Relaxed structures from a DFT study of CH2CHCHCH2 adsorbed on Rh(211)

They can include metastable forms and reference structures, such as a clean host or a free molecule. Learned potentials proposed many of the starting structures, and made any amorphous part.

A slab (C4H6Rh72), relaxed in rev-vdW-DF2 with the first 36 atoms held:
82
Lattice="10.4379 0 0 -2.0876 10.227 0 0 0 25" pbc="T T F"
Rh 9.394 0.852 6
Rh 7.307 2.557 6
Rh 5.219 4.261 6
Rh 3.131 5.966 6
Rh 1.044 7.67 6
Rh -1.044 9.375 6
Rh 3.479 0 6.778
Rh 1.392 1.704 6.778
Rh -0.696 3.409 6.778
Rh 7.654 5.114 6.778
Rh 5.567 6.818 6.778
Rh 3.479 8.523 6.778
Rh 5.915 0.852 7.556
Rh 3.827 2.557 7.556
Rh 1.74 4.261 7.556
Rh -0.348 5.966 7.556
Rh 8.002 7.67 7.556
Rh 5.915 9.375 7.556
Rh 0 0 8.334
Rh 8.35 1.704 8.334
Rh 6.263 3.409 8.334
Rh 4.175 5.114 8.334
Rh 2.088 6.818 8.334
Rh 0 8.523 8.334
Rh 2.436 0.852 9.112
Rh 0.348 2.557 9.112
Rh 8.698 4.261 9.112
Rh 6.611 5.966 9.112
Rh 4.523 7.67 9.112
Rh 2.436 9.375 9.112
Rh 6.959 0 9.89
Rh 4.871 1.704 9.89
Rh 2.783 3.409 9.89
Rh 0.696 5.114 9.89
Rh -1.392 6.818 9.89
Rh 6.959 8.523 9.89
Rh 9.383 0.835 10.656
Rh 7.294 2.541 10.664
Rh 5.204 4.247 10.656
Rh 3.119 5.952 10.652
Rh 1.033 7.657 10.657
Rh -1.054 9.36 10.652
Rh 1.379 1.68 11.397
Rh 9.729 3.388 11.394
Rh 7.637 5.096 11.394
Rh 5.546 6.8 11.397
Rh 3.458 8.504 11.402
Rh 1.378 10.203 11.402
Rh 5.917 0.854 12.214
Rh 3.844 2.543 12.198
Rh 1.747 4.254 12.179
Rh -0.349 5.964 12.175
Rh 7.994 7.676 12.179
Rh 5.898 9.387 12.197
Rh 0 0.005 13.033
Rh 8.357 1.712 13.027
Rh 6.269 3.416 13.027
Rh 4.18 5.114 13.033
Rh 2.086 6.806 13.04
Rh -0.011 8.518 13.04
Rh 2.419 0.842 13.696
Rh 0.34 2.551 13.693
Rh 8.695 4.257 13.695
Rh 6.607 5.957 13.693
Rh 4.517 7.652 13.696
Rh 2.405 9.337 13.691
Rh 2.739 3.38 14.408
Rh 0.658 5.069 14.415
Rh 9.011 6.771 14.414
Rh 6.94 8.472 14.407
Rh 4.824 1.686 14.485
Rh 4.864 10.176 14.483
C 7.615 0.474 16.437
H 7.913 1.526 16.419
C 5.206 2.432 16.441
H 6.175 2.938 16.425
C 6.252 0.1 16.56
C 5.119 1.02 16.56
H 4.38 3.043 16.815
H 6.296 10.018 16.809
H 4.167 0.587 16.883
H 3.937 9.306 16.883

A slab (C4H6Rh72), relaxed in rev-vdW-DF2 with the first 36 atoms held:
82
Lattice="10.4379 0 0 -2.0876 10.227 0 0 0 25" pbc="T T F"
Rh 9.394 0.852 6
Rh 7.307 2.557 6
Rh 5.219 4.261 6
Rh 3.131 5.966 6
Rh 1.044 7.67 6
Rh -1.044 9.375 6
Rh 3.479 0 6.778
Rh 1.392 1.704 6.778
Rh -0.696 3.409 6.778
Rh 7.654 5.114 6.778
Rh 5.567 6.818 6.778
Rh 3.479 8.523 6.778
Rh 5.915 0.852 7.556
Rh 3.827 2.557 7.556
Rh 1.74 4.261 7.556
Rh -0.348 5.966 7.556
Rh 8.002 7.67 7.556
Rh 5.915 9.375 7.556
Rh 0 0 8.334
Rh 8.35 1.704 8.334
Rh 6.263 3.409 8.334
Rh 4.175 5.114 8.334
Rh 2.088 6.818 8.334
Rh 0 8.523 8.334
Rh 2.436 0.852 9.112
Rh 0.348 2.557 9.112
Rh 8.698 4.261 9.112
Rh 6.611 5.966 9.112
Rh 4.523 7.67 9.112
Rh 2.436 9.375 9.112
Rh 6.959 0 9.89
Rh 4.871 1.704 9.89
Rh 2.783 3.409 9.89
Rh 0.696 5.114 9.89
Rh -1.392 6.818 9.89
Rh 6.959 8.523 9.89
Rh 9.382 0.836 10.652
Rh 7.291 2.541 10.661
Rh 5.203 4.25 10.656
Rh 3.117 5.954 10.656
Rh 1.032 7.657 10.658
Rh -1.055 9.361 10.653
Rh 1.376 1.681 11.397
Rh 9.724 3.387 11.396
Rh 7.634 5.096 11.397
Rh 5.543 6.802 11.399
Rh 3.457 8.508 11.402
Rh 1.376 10.205 11.403
Rh 5.915 0.854 12.211
Rh 3.841 2.546 12.198
Rh 1.749 4.254 12.187
Rh -0.348 5.966 12.177
Rh 7.992 7.677 12.181
Rh 5.898 9.385 12.191
Rh 10.429 0.004 13.03
Rh 8.352 1.709 13.026
Rh 6.268 3.414 13.028
Rh 4.179 5.12 13.04
Rh 2.086 6.821 13.047
Rh -0.009 8.521 13.043
Rh 2.404 0.84 13.693
Rh 0.332 2.549 13.692
Rh 8.694 4.258 13.693
Rh 6.604 5.958 13.695
Rh 4.513 7.662 13.698
Rh 2.412 9.365 13.697
Rh 2.725 3.379 14.413
Rh 0.656 5.071 14.414
Rh 9.009 6.772 14.414
Rh 6.938 8.474 14.41
Rh 4.827 1.701 14.482
Rh 4.873 10.182 14.496
H 8.442 1.075 16.438
C 5.767 1.792 16.434
H 6.46 2.64 16.415
C 7.75 0.228 16.47
C 6.351 0.467 16.552
C 4.372 2.04 16.566
H 4.046 3.058 16.801
H 3.71 1.246 16.921
H 6.065 9.54 16.915
H 3.605 9.893 16.903

A slab (C4H6Rh72), relaxed in rev-vdW-DF2 with the first 36 atoms held:
82
Lattice="10.4379 0 0 -2.0876 10.227 0 0 0 25" pbc="T T F"
Rh 9.394 0.852 6
Rh 7.307 2.557 6
Rh 5.219 4.261 6
Rh 3.131 5.966 6
Rh 1.044 7.67 6
Rh -1.044 9.375 6
Rh 3.479 0 6.778
Rh 1.392 1.704 6.778
Rh -0.696 3.409 6.778
Rh 7.654 5.114 6.778
Rh 5.567 6.818 6.778
Rh 3.479 8.523 6.778
Rh 5.915 0.852 7.556
Rh 3.827 2.557 7.556
Rh 1.74 4.261 7.556
Rh -0.348 5.966 7.556
Rh 8.002 7.67 7.556
Rh 5.915 9.375 7.556
Rh 0 0 8.334
Rh 8.35 1.704 8.334
Rh 6.263 3.409 8.334
Rh 4.175 5.114 8.334
Rh 2.088 6.818 8.334
Rh 0 8.523 8.334
Rh 2.436 0.852 9.112
Rh 0.348 2.557 9.112
Rh 8.698 4.261 9.112
Rh 6.611 5.966 9.112
Rh 4.523 7.67 9.112
Rh 2.436 9.375 9.112
Rh 6.959 0 9.89
Rh 4.871 1.704 9.89
Rh 2.783 3.409 9.89
Rh 0.696 5.114 9.89
Rh -1.392 6.818 9.89
Rh 6.959 8.523 9.89
Rh 9.382 0.839 10.657
Rh 7.296 2.542 10.655
Rh 5.211 4.246 10.651
Rh 3.116 5.95 10.657
Rh 1.026 7.656 10.657
Rh -1.058 9.361 10.655
Rh 1.371 1.687 11.402
Rh 9.73 3.388 11.401
Rh 7.642 5.09 11.4
Rh 5.553 6.802 11.394
Rh 3.455 8.503 11.399
Rh 1.369 10.209 11.398
Rh 5.896 0.868 12.195
Rh 3.818 2.562 12.19
Rh 1.758 4.252 12.214
Rh -0.332 5.952 12.204
Rh 8.009 7.667 12.183
Rh 5.91 9.381 12.179
Rh 10.435 0.003 13.044
Rh 8.342 1.705 13.041
Rh 6.26 3.418 13.034
Rh 4.188 5.133 13.01
Rh 2.089 6.817 13.032
Rh -0.002 8.519 13.04
Rh 2.422 0.825 13.689
Rh 0.321 2.542 13.696
Rh 8.684 4.254 13.697
Rh 6.6 5.965 13.693
Rh 4.518 7.669 13.693
Rh 2.423 9.36 13.696
Rh 4.858 1.653 14.447
Rh 8.992 6.786 14.416
Rh 6.917 8.487 14.415
Rh 4.829 10.183 14.414
Rh 2.779 3.38 14.46
Rh 0.649 5.093 14.479
C 3.977 3.019 16.302
H 2.932 5.511 16.296
H 4.744 3.797 16.368
C 2.159 4.743 16.4
C 2.607 3.382 16.55
C 0.809 5.179 16.587
H 4.292 2.03 16.682
H 1.9 2.633 16.924
H 0.657 6.222 16.883
H 0.092 4.471 17.018

A slab (C4H6Rh72), relaxed in rev-vdW-DF2 with the first 36 atoms held:
82
Lattice="10.4379 0 0 -2.0876 10.227 0 0 0 25" pbc="T T F"
Rh 9.394 0.852 6
Rh 7.307 2.557 6
Rh 5.219 4.261 6
Rh 3.131 5.966 6
Rh 1.044 7.67 6
Rh -1.044 9.375 6
Rh 3.479 0 6.778
Rh 1.392 1.704 6.778
Rh -0.696 3.409 6.778
Rh 7.654 5.114 6.778
Rh 5.567 6.818 6.778
Rh 3.479 8.523 6.778
Rh 5.915 0.852 7.556
Rh 3.827 2.557 7.556
Rh 1.74 4.261 7.556
Rh -0.348 5.966 7.556
Rh 8.002 7.67 7.556
Rh 5.915 9.375 7.556
Rh 0 0 8.334
Rh 8.35 1.704 8.334
Rh 6.263 3.409 8.334
Rh 4.175 5.114 8.334
Rh 2.088 6.818 8.334
Rh 0 8.523 8.334
Rh 2.436 0.852 9.112
Rh 0.348 2.557 9.112
Rh 8.698 4.261 9.112
Rh 6.611 5.966 9.112
Rh 4.523 7.67 9.112
Rh 2.436 9.375 9.112
Rh 6.959 0 9.89
Rh 4.871 1.704 9.89
Rh 2.783 3.409 9.89
Rh 0.696 5.114 9.89
Rh -1.392 6.818 9.89
Rh 6.959 8.523 9.89
Rh 5.208 4.25 10.649
Rh -1.056 9.363 10.649
Rh 9.38 0.837 10.652
Rh 7.294 2.541 10.656
Rh 3.114 5.952 10.668
Rh 1.041 7.647 10.671
Rh 1.372 1.688 11.394
Rh 9.719 3.386 11.399
Rh 7.639 5.089 11.397
Rh 5.551 6.797 11.39
Rh 3.454 8.487 11.405
Rh 1.373 10.201 11.389
Rh 5.908 0.847 12.175
Rh 3.823 2.562 12.17
Rh 1.73 4.279 12.197
Rh -0.342 5.97 12.188
Rh 8.02 7.661 12.194
Rh 5.916 9.369 12.177
Rh 8.348 1.699 13.028
Rh 6.246 3.409 13.038
Rh 4.18 5.12 13.026
Rh -0.001 8.527 13.009
Rh -2.082 10.222 13.033
Rh 2.096 6.825 13.295
Rh 2.423 0.849 13.688
Rh 0.332 2.52 13.694
Rh 8.663 4.231 13.69
Rh 6.602 5.952 13.698
Rh 4.557 7.67 13.691
Rh 2.431 9.412 13.695
Rh 4.837 1.678 14.416
Rh 2.756 3.347 14.404
Rh 6.926 8.498 14.412
Rh 4.85 10.208 14.414
Rh 0.629 5.002 14.451
Rh 8.993 6.786 14.458
C 2.211 7.1 15.446
H 1.878 8.14 15.639
H 3.271 6.984 15.723
C 1.363 6.081 16.085
H -0.193 8.452 16.102
C -0.749 7.527 16.29
C -0.028 6.294 16.421
H 1.885 5.314 16.674
H 8.819 7.656 16.944
H -0.495 5.51 17.024

A slab (C4H6Rh72), relaxed in rev-vdW-DF2 with the first 36 atoms held:
82
Lattice="10.4379 0 0 -2.0876 10.227 0 0 0 25" pbc="T T F"
Rh 9.394 0.852 6
Rh 7.307 2.557 6
Rh 5.219 4.261 6
Rh 3.131 5.966 6
Rh 1.044 7.67 6
Rh -1.044 9.375 6
Rh 3.479 0 6.778
Rh 1.392 1.704 6.778
Rh -0.696 3.409 6.778
Rh 7.654 5.114 6.778
Rh 5.567 6.818 6.778
Rh 3.479 8.523 6.778
Rh 5.915 0.852 7.556
Rh 3.827 2.557 7.556
Rh 1.74 4.261 7.556
Rh -0.348 5.966 7.556
Rh 8.002 7.67 7.556
Rh 5.915 9.375 7.556
Rh 0 0 8.334
Rh 8.35 1.704 8.334
Rh 6.263 3.409 8.334
Rh 4.175 5.114 8.334
Rh 2.088 6.818 8.334
Rh 0 8.523 8.334
Rh 2.436 0.852 9.112
Rh 0.348 2.557 9.112
Rh 8.698 4.261 9.112
Rh 6.611 5.966 9.112
Rh 4.523 7.67 9.112
Rh 2.436 9.375 9.112
Rh 6.959 0 9.89
Rh 4.871 1.704 9.89
Rh 2.783 3.409 9.89
Rh 0.696 5.114 9.89
Rh -1.392 6.818 9.89
Rh 6.959 8.523 9.89
Rh 9.383 0.839 10.657
Rh 7.295 2.542 10.655
Rh 5.208 4.245 10.656
Rh 3.118 5.949 10.66
Rh 1.03 7.657 10.656
Rh -1.056 9.361 10.655
Rh 1.374 1.686 11.401
Rh 9.727 3.388 11.4
Rh 7.641 5.086 11.401
Rh 5.554 6.798 11.391
Rh 3.462 8.507 11.391
Rh 1.367 10.209 11.401
Rh 5.905 0.859 12.183
Rh 3.809 2.569 12.203
Rh 1.735 4.258 12.205
Rh -0.335 5.952 12.201
Rh 8.01 7.663 12.183
Rh 5.915 9.376 12.175
Rh 8.348 1.703 13.043
Rh 6.251 3.409 13.036
Rh 4.179 5.126 13.022
Rh 2.098 6.825 13.021
Rh 0.002 8.513 13.036
Rh 8.349 10.225 13.043
Rh 2.426 0.828 13.697
Rh 0.332 2.539 13.69
Rh 8.674 4.248 13.696
Rh 6.595 5.959 13.694
Rh 4.518 7.665 13.689
Rh 2.431 9.359 13.694
Rh 4.846 1.637 14.411
Rh 8.983 6.782 14.41
Rh 6.918 8.481 14.414
Rh 4.837 10.18 14.414
Rh 2.774 3.384 14.482
Rh 0.669 5.103 14.479
C 2.78 4.413 16.412
C 1.653 5.34 16.409
H 3.767 4.883 16.473
H 1.923 6.399 16.465
C 2.694 3.008 16.593
C 0.291 4.984 16.588
H 1.743 2.531 16.842
H 0.004 3.962 16.846
H 3.578 2.472 16.947
H -0.408 5.752 16.931
